Relaxed structures from a DFT study of S on Ag's site at the top of the slip by 1/6[11-2] on (111) in Ag (Fm-3m)

They can include metastable forms and reference structures, such as a clean host or a free molecule. Learned potentials proposed many of the starting structures, and made any amorphous part.

A guest at one site (Ag107S), relaxed in r2SCAN with the slip held:
108
Lattice="8.7081 -5.0276 0 0 10.0552 0 0.7547 0.4357 21.4072" pbc="T T T"
Ag 5.803 -1.675 1.142
Ag 8.707 -1.678 1.144
Ag 1.454 0.84 1.144
Ag 4.354 0.839 1.143
Ag 7.255 0.837 1.14
Ag 2.904 3.351 1.143
Ag 5.809 3.354 1.147
Ag 8.71 3.352 1.144
Ag 1.451 5.863 1.142
Ag 4.352 5.865 1.14
Ag 7.258 5.867 1.144
Ag 2.9 8.38 1.144
Ag 8.709 -3.352 3.516
Ag 4.352 -0.839 3.511
Ag 7.25 -0.835 3.509
Ag 2.907 1.678 3.514
Ag 5.81 1.679 3.512
Ag 8.707 1.67 3.507
Ag 1.45 4.188 3.511
Ag 4.359 4.192 3.512
Ag 7.261 4.192 3.516
Ag 2.902 6.696 3.509
Ag 5.8 6.706 3.507
Ag 1.452 9.218 3.516
Ag 7.247 -2.509 5.874
Ag 2.911 0.001 5.873
Ag 5.797 0.003 5.885
Ag 8.704 -0.006 5.878
Ag 1.457 2.52 5.873
Ag 4.363 2.519 5.882
Ag 7.263 2.516 5.882
Ag 2.901 5.019 5.885
Ag 5.81 5.032 5.882
Ag 8.706 5.026 5.876
Ag 1.451 7.531 5.874
Ag 4.347 7.541 5.878
Ag 8.71 -1.652 8.244
Ag 2.924 8.369 8.244
Ag 5.818 -1.668 8.256
S 1.378 0.796 8.27
Ag 4.369 0.843 8.262
Ag 7.27 0.844 8.255
Ag 8.698 3.34 8.265
Ag 2.915 3.362 8.262
Ag 5.804 3.351 8.264
Ag 1.464 5.873 8.256
Ag 4.366 5.874 8.255
Ag 7.242 5.862 8.265
Ag 6.556 -2.919 10.702
Ag 2.204 -0.389 10.675
Ag 5.109 -0.401 10.699
Ag 8.017 -0.418 10.697
Ag 0.765 2.103 10.675
Ag 3.699 2.136 10.725
Ag 6.568 2.101 10.701
Ag 2.207 4.625 10.699
Ag 5.104 4.637 10.701
Ag 7.971 4.602 10.742
Ag 0.75 7.137 10.702
Ag 3.647 7.152 10.697
Ag 5.111 -2.076 13.072
Ag 8.018 -2.087 13.055
Ag 0.753 0.435 13.057
Ag 3.653 0.435 13.059
Ag 6.566 0.431 13.07
Ag 2.203 2.946 13.059
Ag 8.01 2.942 13.085
Ag 5.117 2.954 13.088
Ag 0.758 5.464 13.072
Ag 3.656 5.471 13.07
Ag 6.552 5.466 13.085
Ag 2.201 7.987 13.055
Ag 8.016 -3.755 15.438
Ag 3.657 -1.239 15.432
Ag 6.565 -1.244 15.433
Ag 2.206 1.273 15.431
Ag 5.107 1.269 15.437
Ag 8.011 1.271 15.443
Ag 0.755 3.786 15.432
Ag 3.652 3.789 15.437
Ag 2.205 6.308 15.433
Ag 5.106 6.302 15.443
Ag 0.756 8.819 15.438
Ag 6.56 3.787 15.451
Ag 6.56 -2.919 17.811
Ag 2.207 -0.403 17.81
Ag 5.112 -0.405 17.804
Ag 8.012 -0.401 17.806
Ag 0.755 2.113 17.81
Ag 3.657 2.111 17.807
Ag 6.56 2.108 17.811
Ag 2.205 4.63 17.804
Ag 5.106 4.627 17.811
Ag 8.012 4.626 17.815
Ag 0.752 7.14 17.811
Ag 3.658 7.139 17.806
Ag 5.106 -2.08 20.179
Ag 8.011 -2.077 20.179
Ag 0.756 0.437 20.182
Ag 3.66 0.436 20.176
Ag 6.562 0.435 20.178
Ag 8.01 2.947 20.181
Ag 2.207 2.952 20.176
Ag 5.11 2.95 20.181
Ag 0.752 5.462 20.179
Ag 3.658 5.465 20.178
Ag 6.558 5.464 20.181
Ag 2.207 7.976 20.179

A guest at one site (Ag107S), relaxed in r2SCAN with the slip held:
108
Lattice="8.7081 -5.0276 0 0 10.0552 0 0.7547 0.4357 21.4072" pbc="T T T"
Ag 5.805 -1.682 1.139
Ag 8.702 -1.673 1.138
Ag 1.454 0.839 1.139
Ag 4.355 0.838 1.141
Ag 7.255 0.838 1.141
Ag 2.903 3.352 1.141
Ag 5.808 3.353 1.142
Ag 8.713 3.354 1.139
Ag 1.446 5.869 1.139
Ag 4.353 5.864 1.141
Ag 7.261 5.869 1.139
Ag 2.902 8.373 1.138
Ag 8.714 -3.346 3.51
Ag 4.355 -0.85 3.503
Ag 7.249 -0.837 3.512
Ag 2.897 1.672 3.499
Ag 5.811 1.672 3.498
Ag 8.702 1.681 3.513
Ag 1.441 4.196 3.503
Ag 4.354 4.196 3.498
Ag 7.267 4.196 3.504
Ag 2.9 6.697 3.512
Ag 5.807 6.696 3.513
Ag 1.46 9.22 3.51
Ag 7.257 -2.515 5.884
Ag 2.896 -0.013 5.885
Ag 5.813 -0.012 5.885
Ag 8.708 0 5.885
Ag 1.437 2.514 5.885
S 4.355 2.514 5.885
Ag 7.271 2.513 5.886
Ag 2.896 5.041 5.885
Ag 5.811 5.04 5.886
Ag 8.708 5.028 5.883
Ag 1.451 7.542 5.884
Ag 4.354 7.542 5.885
Ag 5.81 -1.668 8.257
Ag 8.714 -1.68 8.259
Ag 1.44 0.831 8.267
Ag 4.354 0.829 8.271
Ag 7.268 0.833 8.269
Ag 8.701 3.346 8.259
Ag 2.895 3.356 8.271
Ag 5.808 3.353 8.275
Ag 1.461 5.866 8.257
Ag 4.355 5.878 8.269
Ag 7.248 5.862 8.259
Ag 2.902 8.386 8.259
Ag 6.563 -2.912 10.697
Ag 2.203 -0.402 10.699
Ag 5.108 -0.401 10.697
Ag 8.015 -0.404 10.706
Ag 0.753 2.109 10.699
Ag 3.656 2.111 10.695
Ag 6.558 2.11 10.698
Ag 2.206 4.624 10.697
Ag 5.106 4.625 10.698
Ag 8.011 4.625 10.7
Ag 0.759 7.139 10.697
Ag 3.658 7.143 10.706
Ag 5.111 -2.076 13.066
Ag 8.013 -2.078 13.069
Ag 0.754 0.435 13.069
Ag 3.656 0.437 13.067
Ag 6.559 0.437 13.068
Ag 2.207 2.948 13.067
Ag 5.107 2.948 13.067
Ag 8.01 2.948 13.067
Ag 0.758 5.464 13.066
Ag 3.658 5.462 13.068
Ag 6.558 5.463 13.067
Ag 2.207 7.978 13.069
Ag 8.01 -3.752 15.436
Ag 3.656 -1.241 15.439
Ag 6.563 -1.241 15.437
Ag 2.205 1.273 15.441
Ag 5.109 1.272 15.44
Ag 8.014 1.273 15.436
Ag 0.754 3.787 15.439
Ag 3.655 3.788 15.44
Ag 6.559 3.787 15.438
Ag 2.207 6.305 15.437
Ag 5.109 6.304 15.436
Ag 0.756 8.813 15.436
Ag 6.562 -2.915 17.807
Ag 2.205 -0.405 17.809
Ag 5.11 -0.404 17.809
Ag 8.011 -0.404 17.809
Ag 0.752 2.112 17.809
Ag 3.658 2.112 17.81
Ag 6.562 2.111 17.806
Ag 2.205 4.627 17.809
Ag 5.109 4.628 17.806
Ag 8.012 4.626 17.807
Ag 0.757 7.14 17.807
Ag 3.655 7.14 17.809
Ag 5.109 -2.081 20.18
Ag 8.01 -2.079 20.177
Ag 0.757 0.437 20.18
Ag 3.659 0.435 20.178
Ag 6.558 0.436 20.18
Ag 2.207 2.951 20.178
Ag 5.11 2.951 20.179
Ag 8.011 2.951 20.179
Ag 0.752 5.465 20.18
Ag 3.656 5.462 20.18
Ag 6.561 5.463 20.179
Ag 2.205 7.976 20.177

A guest at one site (Ag107S), relaxed in r2SCAN with the slip held:
108
Lattice="8.7081 -5.0276 0 0 10.0552 0 0.7547 0.4357 21.4072" pbc="T T T"
Ag 5.798 -1.675 1.141
Ag 8.698 -1.67 1.131
Ag 1.445 0.834 1.127
Ag 4.36 0.834 1.128
Ag 7.251 0.843 1.141
Ag 2.902 3.359 1.128
Ag 5.815 3.358 1.133
Ag 8.716 3.354 1.14
Ag 1.448 5.859 1.141
Ag 4.356 5.858 1.141
Ag 7.263 5.871 1.14
Ag 2.903 8.368 1.131
Ag 8.694 -3.351 3.514
Ag 4.362 -0.851 3.514
Ag 7.257 -0.838 3.514
S 2.902 1.676 3.516
Ag 5.82 1.675 3.515
Ag 8.708 1.677 3.514
Ag 1.444 4.203 3.514
Ag 4.36 4.202 3.515
Ag 7.257 4.19 3.514
Ag 2.903 6.703 3.514
Ag 5.806 6.703 3.514
Ag 1.445 9.204 3.514
Ag 7.262 -2.519 5.887
Ag 2.903 -0.007 5.901
Ag 5.815 -0.006 5.897
Ag 8.716 -0.001 5.887
Ag 1.446 2.518 5.901
Ag 4.36 2.517 5.901
Ag 7.251 2.508 5.888
Ag 2.902 5.04 5.897
Ag 5.797 5.025 5.888
Ag 8.698 5.022 5.896
Ag 1.45 7.549 5.887
Ag 4.357 7.548 5.887
Ag 5.812 -1.679 8.261
Ag 8.709 -1.675 8.258
Ag 1.449 0.837 8.258
Ag 4.354 0.837 8.258
Ag 7.262 0.836 8.261
Ag 8.703 3.348 8.26
Ag 2.902 3.353 8.258
Ag 5.803 3.35 8.261
Ag 1.452 5.873 8.261
Ag 4.355 5.871 8.261
Ag 7.251 5.863 8.26
Ag 2.904 8.38 8.258
Ag 6.561 -2.916 10.698
Ag 2.205 -0.401 10.696
Ag 5.108 -0.401 10.695
Ag 8.014 -0.403 10.696
Ag 0.755 2.11 10.696
Ag 3.655 2.11 10.696
Ag 6.559 2.111 10.697
Ag 2.207 4.625 10.695
Ag 5.107 4.624 10.697
Ag 8.012 4.626 10.695
Ag 0.756 7.14 10.698
Ag 3.658 7.142 10.696
Ag 5.112 -2.079 13.066
Ag 8.01 -2.079 13.069
Ag 0.754 0.435 13.07
Ag 3.657 0.433 13.069
Ag 6.562 0.434 13.065
Ag 5.107 2.949 13.067
Ag 8.012 2.948 13.066
Ag 2.204 2.95 13.069
Ag 0.756 5.467 13.066
Ag 3.657 5.466 13.065
Ag 6.559 5.465 13.066
Ag 2.205 7.977 13.069
Ag 8.009 -3.753 15.438
Ag 3.658 -1.242 15.438
Ag 6.559 -1.242 15.438
Ag 2.206 1.274 15.439
Ag 5.111 1.273 15.435
Ag 8.013 1.274 15.436
Ag 0.753 3.789 15.438
Ag 3.658 3.79 15.435
Ag 6.56 3.788 15.436
Ag 2.204 6.302 15.438
Ag 5.11 6.303 15.436
Ag 0.754 8.812 15.438
Ag 6.559 -2.917 17.806
Ag 2.208 -0.403 17.807
Ag 5.107 -0.402 17.808
Ag 8.009 -0.401 17.81
Ag 0.755 2.113 17.807
Ag 3.659 2.113 17.808
Ag 6.56 2.113 17.808
Ag 2.205 4.624 17.808
Ag 5.11 4.625 17.808
Ag 8.014 4.627 17.809
Ag 0.753 7.139 17.806
Ag 3.657 7.137 17.81
Ag 5.109 -2.085 20.175
Ag 8.006 -2.076 20.174
Ag 0.757 0.437 20.175
Ag 3.658 0.436 20.177
Ag 6.558 0.436 20.178
Ag 2.206 2.95 20.177
Ag 5.111 2.951 20.178
Ag 8.016 2.952 20.176
Ag 0.749 5.467 20.175
Ag 3.657 5.462 20.178
Ag 6.565 5.466 20.176
Ag 2.205 7.971 20.174

A guest at one site (Ag107S), relaxed in r2SCAN with the slip held:
108
Lattice="8.7081 -5.0276 0 0 10.0552 0 0.7547 0.4357 21.4072" pbc="T T T"
Ag 5.805 -1.676 1.143
Ag 8.7 -1.662 1.143
S 1.452 0.838 1.144
Ag 4.368 0.837 1.144
Ag 7.256 0.838 1.143
Ag 8.702 3.339 1.143
Ag 2.909 3.365 1.144
Ag 5.805 3.352 1.144
Ag 1.451 5.866 1.143
Ag 4.354 5.865 1.143
Ag 7.242 5.867 1.143
Ag 2.91 8.366 1.143
Ag 8.702 -3.348 3.53
Ag 4.364 -0.844 3.526
Ag 7.264 -0.839 3.516
Ag 2.909 1.679 3.531
Ag 5.799 1.67 3.518
Ag 8.707 1.683 3.516
Ag 1.451 4.201 3.526
Ag 4.346 4.187 3.518
Ag 7.247 4.184 3.525
Ag 2.906 6.71 3.516
Ag 5.811 6.699 3.516
Ag 1.452 9.211 3.53
Ag 7.259 -2.514 5.887
Ag 2.902 -0.001 5.887
Ag 5.811 -0.003 5.89
Ag 8.708 0.007 5.889
Ag 1.451 2.514 5.887
Ag 4.352 2.513 5.889
Ag 7.252 2.511 5.889
Ag 2.903 5.034 5.89
Ag 5.8 5.025 5.889
Ag 8.706 5.026 5.886
Ag 1.452 7.543 5.887
Ag 4.36 7.538 5.889
Ag 5.808 -1.677 8.254
Ag 8.71 -1.675 8.257
Ag 1.45 0.837 8.258
Ag 4.353 0.836 8.256
Ag 7.258 0.838 8.26
Ag 2.901 3.352 8.256
Ag 5.803 3.35 8.256
Ag 8.706 3.353 8.257
Ag 1.452 5.868 8.254
Ag 4.355 5.866 8.26
Ag 7.257 5.864 8.257
Ag 2.905 8.38 8.257
Ag 6.558 -2.918 10.695
Ag 2.206 -0.404 10.699
Ag 5.111 -0.403 10.694
Ag 8.012 -0.4 10.696
Ag 0.753 2.112 10.699
Ag 3.657 2.111 10.695
Ag 6.562 2.111 10.695
Ag 2.207 4.628 10.694
Ag 5.109 4.627 10.695
Ag 8.011 4.625 10.698
Ag 0.752 7.138 10.695
Ag 3.66 7.138 10.696
Ag 5.108 -2.08 13.067
Ag 8.01 -2.076 13.067
Ag 0.755 0.436 13.069
Ag 3.66 0.435 13.065
Ag 6.562 0.436 13.065
Ag 5.109 2.95 13.066
Ag 8.011 2.947 13.067
Ag 2.207 2.952 13.065
Ag 0.753 5.464 13.067
Ag 3.659 5.465 13.065
Ag 6.558 5.464 13.067
Ag 2.207 7.975 13.067
Ag 8.012 -3.752 15.436
Ag 3.656 -1.24 15.438
Ag 6.558 -1.239 15.439
Ag 2.208 1.275 15.437
Ag 5.109 1.275 15.437
Ag 8.01 1.273 15.435
Ag 0.754 3.786 15.438
Ag 3.659 3.787 15.437
Ag 6.562 3.789 15.438
Ag 2.206 6.299 15.439
Ag 5.108 6.301 15.435
Ag 0.756 8.815 15.436
Ag 6.554 -2.914 17.803
Ag 2.207 -0.402 17.807
Ag 5.107 -0.402 17.807
Ag 8.006 -0.399 17.805
Ag 0.755 2.112 17.807
Ag 3.659 2.113 17.807
Ag 6.565 2.114 17.805
Ag 2.205 4.624 17.807
Ag 5.113 4.628 17.805
Ag 8.014 4.627 17.805
Ag 0.754 7.133 17.803
Ag 3.657 7.133 17.805
Ag 5.101 -2.077 20.177
Ag 8.001 -2.072 20.168
Ag 0.749 0.432 20.164
Ag 3.663 0.432 20.164
Ag 6.555 0.441 20.178
Ag 2.206 2.956 20.164
Ag 5.119 2.955 20.169
Ag 8.02 2.952 20.176
Ag 0.752 5.456 20.177
Ag 3.659 5.456 20.178
Ag 6.566 5.469 20.176
Ag 2.206 7.965 20.168

A guest at one site (Ag107S), relaxed in r2SCAN with the slip held:
108
Lattice="8.7081 -5.0276 0 0 10.0552 0 0.7547 0.4357 21.4072" pbc="T T T"
Ag 5.813 -1.677 1.145
Ag 4.348 0.832 1.146
Ag 7.255 0.845 1.145
Ag 2.894 3.349 1.146
Ag 1.454 5.872 1.145
Ag 4.36 5.861 1.145
Ag 8.708 -1.664 1.155
Ag 1.457 0.841 1.159
Ag 5.795 3.346 1.154
Ag 8.708 3.345 1.159
Ag 7.251 5.869 1.159
Ag 2.913 8.373 1.155
Ag 8.707 -3.352 3.516
Ag 4.36 -0.84 3.52
Ag 7.257 -0.831 3.518
Ag 2.9 1.675 3.518
Ag 5.801 1.673 3.518
Ag 8.709 1.677 3.516
Ag 1.452 4.196 3.52
Ag 4.349 4.187 3.518
Ag 7.255 4.189 3.516
Ag 2.908 6.7 3.518
Ag 5.807 6.703 3.516
Ag 1.451 9.217 3.516
Ag 7.258 -2.514 5.885
Ag 2.902 -0.002 5.886
Ag 5.807 0.001 5.888
Ag 8.708 0.003 5.884
Ag 1.449 2.514 5.886
Ag 4.352 2.513 5.884
Ag 7.256 2.514 5.886
Ag 2.904 5.028 5.888
Ag 5.805 5.026 5.886
Ag 8.706 5.027 5.886
Ag 1.452 7.543 5.885
Ag 4.356 7.54 5.884
Ag 5.807 -1.674 8.255
Ag 8.707 -1.673 8.256
Ag 1.452 0.838 8.255
Ag 4.356 0.837 8.256
Ag 7.255 0.836 8.258
Ag 2.903 3.354 8.256
Ag 5.805 3.351 8.258
Ag 8.707 3.35 8.259
Ag 1.454 5.866 8.255
Ag 4.352 5.865 8.258
Ag 7.255 5.866 8.259
Ag 2.904 8.378 8.256
Ag 6.558 -2.914 10.696
Ag 2.208 -0.402 10.693
Ag 5.111 -0.401 10.694
Ag 8.009 -0.403 10.696
Ag 0.755 2.113 10.693
Ag 3.658 2.112 10.694
Ag 6.56 2.109 10.696
Ag 2.208 4.627 10.694
Ag 5.107 4.627 10.696
Ag 8.011 4.625 10.697
Ag 0.755 7.137 10.696
Ag 3.656 7.137 10.696
Ag 5.106 -2.077 13.068
Ag 8.011 -2.079 13.067
Ag 0.756 0.437 13.066
Ag 3.657 0.437 13.066
Ag 6.559 0.435 13.064
Ag 2.207 2.949 13.066
Ag 8.013 2.949 13.066
Ag 5.111 2.951 13.068
Ag 0.755 5.461 13.068
Ag 3.656 5.463 13.064
Ag 6.561 5.465 13.066
Ag 2.205 7.977 13.067
Ag 8.012 -3.753 15.435
Ag 3.656 -1.24 15.436
Ag 6.554 -1.237 15.434
Ag 2.208 1.275 15.436
Ag 5.114 1.276 15.434
Ag 8.011 1.267 15.432
Ag 0.754 3.786 15.436
Ag 3.662 3.791 15.434
Ag 6.562 3.789 15.433
Ag 2.206 6.295 15.434
Ag 5.103 6.304 15.432
Ag 0.755 8.815 15.435
Ag 6.55 -2.91 17.797
Ag 2.212 -0.406 17.793
Ag 5.103 -0.397 17.807
Ag 8.009 -0.409 17.806
Ag 0.754 2.118 17.793
Ag 3.668 2.117 17.798
Ag 6.568 2.114 17.805
Ag 2.208 4.618 17.807
Ag 5.115 4.631 17.805
Ag 8.005 4.622 17.793
Ag 0.755 7.127 17.797
Ag 3.65 7.14 17.806
Ag 5.109 -2.078 20.18
Ag 8.004 -2.065 20.18
S 0.755 0.436 20.18
Ag 3.672 0.435 20.18
Ag 6.56 0.436 20.18
Ag 5.109 2.95 20.18
Ag 8.005 2.937 20.179
Ag 2.213 2.962 20.18
Ag 0.755 5.463 20.18
Ag 3.658 5.463 20.18
Ag 6.546 5.464 20.179
Ag 2.214 7.964 20.18
